Relaxed structures: Fm-3m Au(111) on Pm-3m K3OI(100)

15 cells of Au(111) on 4 of K3OI(100), with [31-4] along [010]; the film is strained by +2.3% and −1.6% in the plane and −0.6% along its normal. The learned potential PET-MAD placed the film on the substrate, for up to three pairs of terminations. DFT then relaxed up to 6 Å on each side of the interface, with the rest of the substrate held and the rest of the film rigid, and the same atoms of each slab alone.

The interface (Au75I16K48O16), relaxed in r2SCAN+rVV10:
155
Lattice="10.5163 0 0 0 10.5163 0 0 0 44.8" pbc="T T F"
K 2.632 2.629 7.069
K 7.89 2.629 7.069
K 2.632 7.887 7.069
K 7.89 7.887 7.069
I 5.254 0.002 7.16
I 10.512 0.002 7.16
I 5.254 5.26 7.16
I 10.512 5.26 7.16
O 2.634 2.631 9.596
O 7.892 2.631 9.596
O 2.634 7.889 9.596
O 7.892 7.889 9.596
K 2.624 0.001 9.659
K 7.882 0.001 9.659
K 0.012 2.636 9.654
K 5.27 2.636 9.654
K 2.624 5.259 9.659
K 7.882 5.259 9.659
K 0.012 7.894 9.654
K 5.27 7.894 9.654
I 0 0 12.252
I 5.258 0 12.252
K 2.629 2.629 12.252
K 7.887 2.629 12.252
I 0 5.258 12.252
I 5.258 5.258 12.252
K 2.629 7.887 12.252
K 7.887 7.887 12.252
K 2.629 0 14.881
K 7.887 0 14.881
K 0 2.629 14.881
O 2.629 2.629 14.881
K 5.258 2.629 14.881
O 7.887 2.629 14.881
K 2.629 5.258 14.881
K 7.887 5.258 14.881
K 0 7.887 14.881
O 2.629 7.887 14.881
K 5.258 7.887 14.881
O 7.887 7.887 14.881
I 0 0 17.51
I 5.258 0 17.51
K 2.629 2.629 17.51
K 7.887 2.629 17.51
I 0 5.258 17.51
I 5.258 5.258 17.51
K 2.629 7.887 17.51
K 7.887 7.887 17.51
K 2.629 0 20.139
K 7.887 0 20.139
K 0 2.629 20.139
O 2.629 2.629 20.139
K 5.258 2.629 20.139
O 7.887 2.629 20.139
K 2.629 5.258 20.139
K 7.887 5.258 20.139
K 0 7.887 20.139
O 2.629 7.887 20.139
K 5.258 7.887 20.139
O 7.887 7.887 20.139
I 0.022 0.019 22.731
I 5.219 0.036 22.727
I 0.029 5.23 22.718
I 5.237 5.229 22.73
K 7.93 7.815 22.656
K 7.835 2.593 22.779
K 2.594 2.664 22.768
K 2.661 7.945 22.779
O 8.02 7.76 25.083
K 10.387 2.623 25.346
K 2.638 5.396 25.347
K 5.455 7.889 25.335
K 7.857 10.324 25.335
K 2.56 0.102 25.42
O 7.763 2.462 25.438
K 5.163 2.688 25.418
O 2.807 8.024 25.438
O 2.477 2.791 25.45
K 7.967 5.238 25.452
K 0.024 7.838 25.451
Au 7.788 2.143 27.635
Au 2.152 3.121 27.646
Au 3.14 8.005 27.633
Au 10.447 1.164 28.22
Au 9.81 4.055 28.23
Au 4.132 5.363 28.214
Au 1.233 5.99 28.231
Au 8.974 6.837 28.244
Au 5.528 10.303 28.166
Au 6.845 4.751 28.329
Au 6.162 7.532 28.324
Au 0.552 8.969 28.327
Au 8.295 9.657 28.324
Au 2.778 0.405 28.404
Au 4.883 2.536 28.406
Au 9.149 2.398 30.481
Au 2.905 6.675 30.471
Au 7.099 0.353 30.571
Au 1.494 1.767 30.562
Au 6.443 3.111 30.637
Au 3.538 3.816 30.57
Au 0.818 4.483 30.623
Au 8.519 5.213 30.623
Au 0.091 7.298 30.622
Au 7.786 8.034 30.644
Au 4.952 8.724 30.571
Au 2.191 9.38 30.639
Au 4.311 0.995 30.676
Au 5.665 5.917 30.666
Au 9.906 10.152 30.668
Au 1.016 0.082 32.946
Au 8.728 0.783 32.946
Au 5.924 1.484 32.946
Au 3.119 2.186 32.946
Au 0.315 2.887 32.946
Au 8.027 3.588 32.946
Au 5.223 4.289 32.946
Au 2.418 4.99 32.946
Au 10.13 5.691 32.946
Au 7.326 6.392 32.946
Au 4.521 7.093 32.946
Au 1.717 7.794 32.946
Au 9.429 8.495 32.946
Au 6.625 9.196 32.946
Au 3.82 9.898 32.946
Au 2.645 0.555 35.302
Au 10.357 1.256 35.302
Au 7.553 1.957 35.302
Au 4.749 2.658 35.302
Au 1.944 3.359 35.302
Au 9.656 4.06 35.302
Au 6.852 4.761 35.302
Au 4.048 5.463 35.302
Au 1.243 6.164 35.302
Au 8.955 6.865 35.302
Au 6.151 7.566 35.302
Au 3.346 8.267 35.302
Au 0.542 8.968 35.302
Au 8.254 9.669 35.302
Au 5.45 10.37 35.302
Au 7.081 0.33 37.712
Au 4.277 1.031 37.712
Au 1.473 1.732 37.712
Au 9.185 2.433 37.712
Au 6.38 3.135 37.712
Au 3.576 3.836 37.712
Au 0.772 4.537 37.712
Au 8.484 5.238 37.712
Au 5.679 5.939 37.712
Au 2.875 6.64 37.712
Au 0.07 7.341 37.712
Au 7.782 8.042 37.712
Au 4.978 8.743 37.712
Au 2.174 9.444 37.712
Au 9.886 10.145 37.712

The strained slab of Fm-3m Au(111) alone (Au75), relaxed in r2SCAN+rVV10:
75
Lattice="10.5163 0 0 0 10.5163 0 0 0 23.04" pbc="T T F"
Au 2.671 0.541 6.805
Au 10.384 1.241 6.804
Au 7.58 1.944 6.804
Au 4.775 2.645 6.804
Au 1.971 3.346 6.803
Au 9.682 4.046 6.803
Au 6.877 4.747 6.804
Au 4.071 5.448 6.804
Au 1.266 6.148 6.803
Au 8.978 6.85 6.804
Au 6.173 7.551 6.805
Au 3.37 8.252 6.805
Au 0.566 8.952 6.804
Au 8.279 9.655 6.805
Au 5.476 10.357 6.805
Au 7.087 0.327 9.193
Au 4.283 1.028 9.193
Au 1.479 1.73 9.193
Au 9.191 2.429 9.193
Au 6.387 3.131 9.193
Au 3.582 3.832 9.193
Au 0.777 4.533 9.193
Au 8.489 5.233 9.193
Au 5.685 5.935 9.193
Au 2.88 6.636 9.193
Au 0.076 7.337 9.193
Au 7.788 8.038 9.193
Au 4.983 8.739 9.193
Au 2.179 9.441 9.193
Au 9.891 10.142 9.193
Au 0.998 0.104 11.527
Au 8.709 0.805 11.527
Au 5.905 1.506 11.527
Au 3.101 2.207 11.527
Au 0.296 2.908 11.527
Au 8.008 3.61 11.527
Au 5.204 4.311 11.527
Au 2.4 5.012 11.527
Au 10.112 5.713 11.527
Au 7.307 6.414 11.527
Au 4.503 7.115 11.527
Au 1.699 7.816 11.527
Au 9.411 8.517 11.527
Au 6.606 9.218 11.527
Au 3.802 9.919 11.527
Au 2.627 0.577 13.883
Au 10.339 1.278 13.883
Au 7.534 1.979 13.883
Au 4.73 2.68 13.883
Au 1.926 3.381 13.883
Au 9.638 4.082 13.883
Au 6.833 4.783 13.883
Au 4.029 5.484 13.883
Au 1.225 6.186 13.883
Au 8.937 6.886 13.883
Au 6.132 7.588 13.883
Au 3.328 8.289 13.883
Au 0.524 8.99 13.883
Au 8.236 9.691 13.883
Au 5.431 10.392 13.883
Au 7.063 0.352 16.294
Au 4.258 1.053 16.294
Au 1.454 1.754 16.294
Au 9.166 2.455 16.294
Au 6.362 3.156 16.294
Au 3.557 3.857 16.294
Au 0.753 4.559 16.294
Au 8.465 5.26 16.294
Au 5.661 5.961 16.294
Au 2.856 6.662 16.294
Au 0.052 7.363 16.294
Au 7.764 8.064 16.294
Au 4.96 8.765 16.294
Au 2.155 9.466 16.294
Au 9.867 10.167 16.294

The interface (Au75I16K48O16), relaxed in r2SCAN+rVV10:
155
Lattice="10.5163 0 0 0 10.5163 0 0 0 44.8" pbc="T T F"
K 2.631 0.004 6.862
K 7.889 0.004 6.862
K 0.005 2.63 6.866
K 5.264 2.63 6.866
K 2.631 5.262 6.862
K 7.889 5.262 6.862
K 0.005 7.888 6.866
K 5.264 7.888 6.866
O 2.628 2.628 6.998
O 7.886 2.628 6.998
O 2.628 7.886 6.998
O 7.886 7.886 6.998
I 5.256 5.254 9.505
I 10.514 5.254 9.505
I 5.256 10.513 9.505
I 10.514 10.513 9.505
K 2.623 2.627 9.573
K 7.881 2.627 9.573
K 2.623 7.885 9.573
K 7.881 7.885 9.573
K 2.629 0 12.182
K 7.887 0 12.182
K 0 2.629 12.182
O 2.629 2.629 12.182
K 5.258 2.629 12.182
O 7.887 2.629 12.182
K 2.629 5.258 12.182
K 7.887 5.258 12.182
K 0 7.887 12.182
O 2.629 7.887 12.182
K 5.258 7.887 12.182
O 7.887 7.887 12.182
I 0 0 14.812
I 5.258 0 14.812
K 2.629 2.629 14.812
K 7.887 2.629 14.812
I 0 5.258 14.812
I 5.258 5.258 14.812
K 2.629 7.887 14.812
K 7.887 7.887 14.812
K 2.629 0 17.441
K 7.887 0 17.441
K 0 2.629 17.441
O 2.629 2.629 17.441
K 5.258 2.629 17.441
O 7.887 2.629 17.441
K 2.629 5.258 17.441
K 7.887 5.258 17.441
K 0 7.887 17.441
O 2.629 7.887 17.441
K 5.258 7.887 17.441
O 7.887 7.887 17.441
I 0 0 20.07
I 5.258 0 20.07
K 2.629 2.629 20.07
K 7.887 2.629 20.07
I 0 5.258 20.07
I 5.258 5.258 20.07
K 2.629 7.887 20.07
K 7.887 7.887 20.07
K 2.633 0.004 22.72
K 0.007 2.628 22.728
O 2.638 2.629 22.675
K 5.266 2.621 22.725
O 7.893 2.626 22.681
K 2.634 5.259 22.711
K 7.895 5.253 22.736
K 0.003 7.889 22.721
O 2.63 7.892 22.667
K 5.263 7.88 22.712
O 7.892 7.881 22.676
K 7.891 10.513 22.731
I -0.001 0.006 25.085
I 0.026 5.261 25.082
I 5.254 5.261 25.076
I 5.259 10.493 25.08
K 2.661 2.632 25.323
K 7.891 2.624 25.334
K 2.614 7.903 25.297
K 7.88 7.854 25.322
Au 9.965 0.543 28.386
Au 7.163 1.237 28.435
Au 4.367 1.956 28.423
Au 9.272 3.346 28.435
Au 6.475 4.033 28.412
Au 3.647 4.729 28.408
Au 0.868 5.451 28.386
Au 8.553 6.141 28.422
Au 5.78 6.862 28.407
Au 0.161 8.241 28.416
Au 5.058 9.64 28.385
Au 2.269 10.349 28.415
Au 1.549 2.628 28.458
Au 2.969 7.54 28.48
Au 7.882 8.959 28.457
Au 3.888 0.313 30.8
Au 1.073 1.008 30.808
Au 8.799 1.709 30.813
Au 5.986 2.424 30.815
Au 3.185 3.117 30.824
Au 0.373 3.832 30.809
Au 8.084 4.522 30.815
Au 5.281 5.228 30.794
Au 2.476 5.912 30.812
Au 10.195 6.62 30.8
Au 7.391 7.323 30.823
Au 4.596 8.032 30.812
Au 1.776 8.733 30.821
Au 9.499 9.434 30.808
Au 6.677 10.135 30.809
Au 8.321 0.084 33.141
Au 5.517 0.785 33.141
Au 2.712 1.486 33.141
Au 10.424 2.187 33.141
Au 7.62 2.888 33.141
Au 4.816 3.589 33.141
Au 2.011 4.29 33.141
Au 9.723 4.991 33.141
Au 6.919 5.692 33.141
Au 4.114 6.393 33.141
Au 1.31 7.094 33.141
Au 9.022 7.795 33.141
Au 6.218 8.496 33.141
Au 3.414 9.198 33.141
Au 0.609 9.899 33.141
Au 9.95 0.556 35.496
Au 7.146 1.257 35.496
Au 4.342 1.958 35.496
Au 1.537 2.659 35.496
Au 9.249 3.361 35.496
Au 6.445 4.062 35.496
Au 3.641 4.763 35.496
Au 0.836 5.464 35.496
Au 8.548 6.165 35.496
Au 5.744 6.866 35.496
Au 2.939 7.567 35.496
Au 0.135 8.268 35.496
Au 7.847 8.969 35.496
Au 5.043 9.67 35.496
Au 2.238 10.371 35.496
Au 3.87 0.331 37.907
Au 1.066 1.032 37.907
Au 8.778 1.734 37.907
Au 5.973 2.435 37.907
Au 3.169 3.136 37.907
Au 0.365 3.837 37.907
Au 8.077 4.538 37.907
Au 5.272 5.239 37.907
Au 2.468 5.94 37.907
Au 10.18 6.641 37.907
Au 7.376 7.342 37.907
Au 4.571 8.043 37.907
Au 1.767 8.744 37.907
Au 9.479 9.446 37.907
Au 6.674 10.147 37.907
